Relaxed surfaces of BaPbSe2 (P21/c)

Miller indices refer to the conventional cell with roughly a = 6.4 Å, b = 12.8 Å, c = 6.4 Å, beta = 90.7°. A slab's termination, or an adsorbate's site, needn't be the most stable one. Unless it was free, the lattice is the bulk crystal's, which may come from another functional.

A (010) slab (4 Ba, 4 Pb and 8 Se atoms), relaxed in r2SCAN:
16
Lattice="6.5089 0 0 -0.0379 6.5198 0 0 0 25.6191" pbc="T T F"
Ba 0.055 1.651 7.927
Se 0.258 4.898 7.941
Se 3.284 1.844 8.148
Pb 3.092 4.815 8.199
Pb 3.148 1.553 11.005
Se 3.233 5.106 11.039
Se 0.216 1.638 11.128
Ba -0.004 4.903 11.172
Ba 6.475 1.617 14.447
Se 6.255 4.882 14.491
Se 3.238 1.414 14.58
Pb 3.323 4.966 14.614
Pb 3.379 1.705 17.42
Se 3.187 4.676 17.471
Se 6.213 1.622 17.678
Ba 6.416 4.869 17.692

A (010) slab (4 Ba, 4 Pb and 8 Se atoms), relaxed in r2SCAN with the first 8 atoms held:
16
Lattice="6.5089 0 0 -0.0379 6.5198 0 0 0 26.0799" pbc="T T F"
Ba 6.465 1.611 11.411
Se 6.23 4.879 11.402
Se 3.227 1.379 11.636
Pb 3.35 4.978 11.573
Se 3.208 4.639 14.444
Pb 3.369 1.718 14.507
Se 6.249 1.619 14.678
Ba 6.446 4.871 14.669
Se 0.329 1.583 8.228
Ba -0.01 4.862 8.184
Se 3.229 5.072 8.447
Pb 3.131 1.378 8.611
Pb 3.112 4.638 17.469
Se 3.248 1.812 17.633
Ba 0.009 1.602 17.896
Se 0.31 4.842 17.852

A (001) slab (8 Ba, 8 Pb and 16 Se atoms), relaxed in r2SCAN with the first 16 atoms held:
32
Lattice="6.5089 0 0 0 13.0877 0 0 0 26.0817" pbc="T T F"
Se 3.227 4.676 11.16
Pb 3.121 8.349 11.323
Se 6.249 1.634 11.4
Ba 6.465 4.901 11.392
Se 0.241 8.178 11.422
Ba 0.025 11.445 11.429
Pb 3.369 1.805 11.499
Se 3.263 11.22 11.662
Se 3.208 1.868 14.42
Pb 3.102 11.283 14.583
Ba 6.446 1.643 14.652
Se 6.23 4.91 14.66
Ba 0.006 8.187 14.689
Se 0.222 11.453 14.682
Pb 3.35 4.739 14.758
Se 3.244 8.412 14.922
Ba 0.006 1.596 8.178
Se 6.265 4.833 8.151
Ba 0.079 8.116 8.208
Se 0.36 11.391 8.238
Pb 3.412 4.528 8.331
Se 3.278 1.659 8.361
Se 3.311 8.401 8.466
Pb 3.137 11.316 8.65
Pb 3.334 1.771 17.432
Se 3.16 4.687 17.616
Se 3.193 11.429 17.721
Se 6.111 1.697 17.844
Pb 3.059 8.56 17.751
Ba 6.392 4.971 17.874
Se 0.206 8.255 17.931
Ba 6.465 11.492 17.903

A (100) slab (8 Ba, 8 Pb and 16 Se atoms), relaxed in r2SCAN:
32
Lattice="6.5199 0 0 0 13.0877 0 0 0 28.8556" pbc="T T F"
Se 1.378 8.446 7.901
Se 4.638 11.186 7.901
Pb 5.033 8.47 8.029
Pb 1.773 11.162 8.029
Se 4.875 8.158 10.95
Se 1.615 11.474 10.95
Ba 1.604 8.187 11.065
Ba 4.864 11.445 11.065
Ba 1.627 1.616 11.331
Ba 4.887 4.927 11.331
Se 4.876 1.682 11.448
Se 1.616 4.862 11.448
Pb 4.777 1.823 14.333
Pb 1.517 4.721 14.333
Se 1.413 8.352 14.394
Se 4.673 11.28 14.394
Se 1.809 1.808 14.462
Se 5.069 4.736 14.462
Pb 4.965 8.367 14.523
Pb 1.705 11.264 14.523
Se 4.866 8.225 17.407
Se 1.606 11.406 17.407
Ba 1.595 8.16 17.524
Ba 4.855 11.471 17.524
Ba 1.618 1.643 17.79
Ba 4.878 4.901 17.79
Se 4.867 1.614 17.906
Se 1.607 4.93 17.906
Pb 4.709 1.926 20.826
Pb 1.449 4.618 20.826
Se 1.845 1.902 20.954
Se 5.105 4.642 20.954

A (011) slab (8 Ba, 8 Pb and 16 Se atoms), relaxed in r2SCAN:
32
Lattice="6.5089 0 0 -0.0379 14.6218 0 0 0 28.9365" pbc="T T F"
Se 0.373 9.255 7.994
Pb 3.102 9.162 8.339
Ba 0.039 6.427 9.36
Se 3.272 6.563 9.625
Ba 0.047 10.747 10.715
Se 3.274 10.609 10.837
Se 6.235 3.62 10.944
Pb 3.395 3.619 11.235
Pb 3.15 8.001 12.147
Se 0.185 7.955 12.223
Ba -0.002 0.85 12.414
Se 3.271 0.886 12.529
Se 0.146 12.445 13.605
Se 3.242 4.877 13.768
Ba 6.48 5.11 13.808
Pb 3.115 12.448 13.804
Pb 3.356 2.174 15.132
Ba -0.009 9.512 15.129
Se 3.229 9.744 15.168
Se 6.325 2.177 15.331
Se 3.2 13.735 16.407
Ba -0.036 13.771 16.523
Se 6.286 6.667 16.713
Pb 3.321 6.621 16.79
Pb 3.076 11.003 17.702
Se 0.236 11.002 17.993
Se 3.197 4.013 18.099
Ba 6.424 3.874 18.222
Se 3.199 8.059 19.312
Ba 6.432 8.194 19.576
Pb 3.369 5.46 20.597
Se 6.098 5.367 20.943
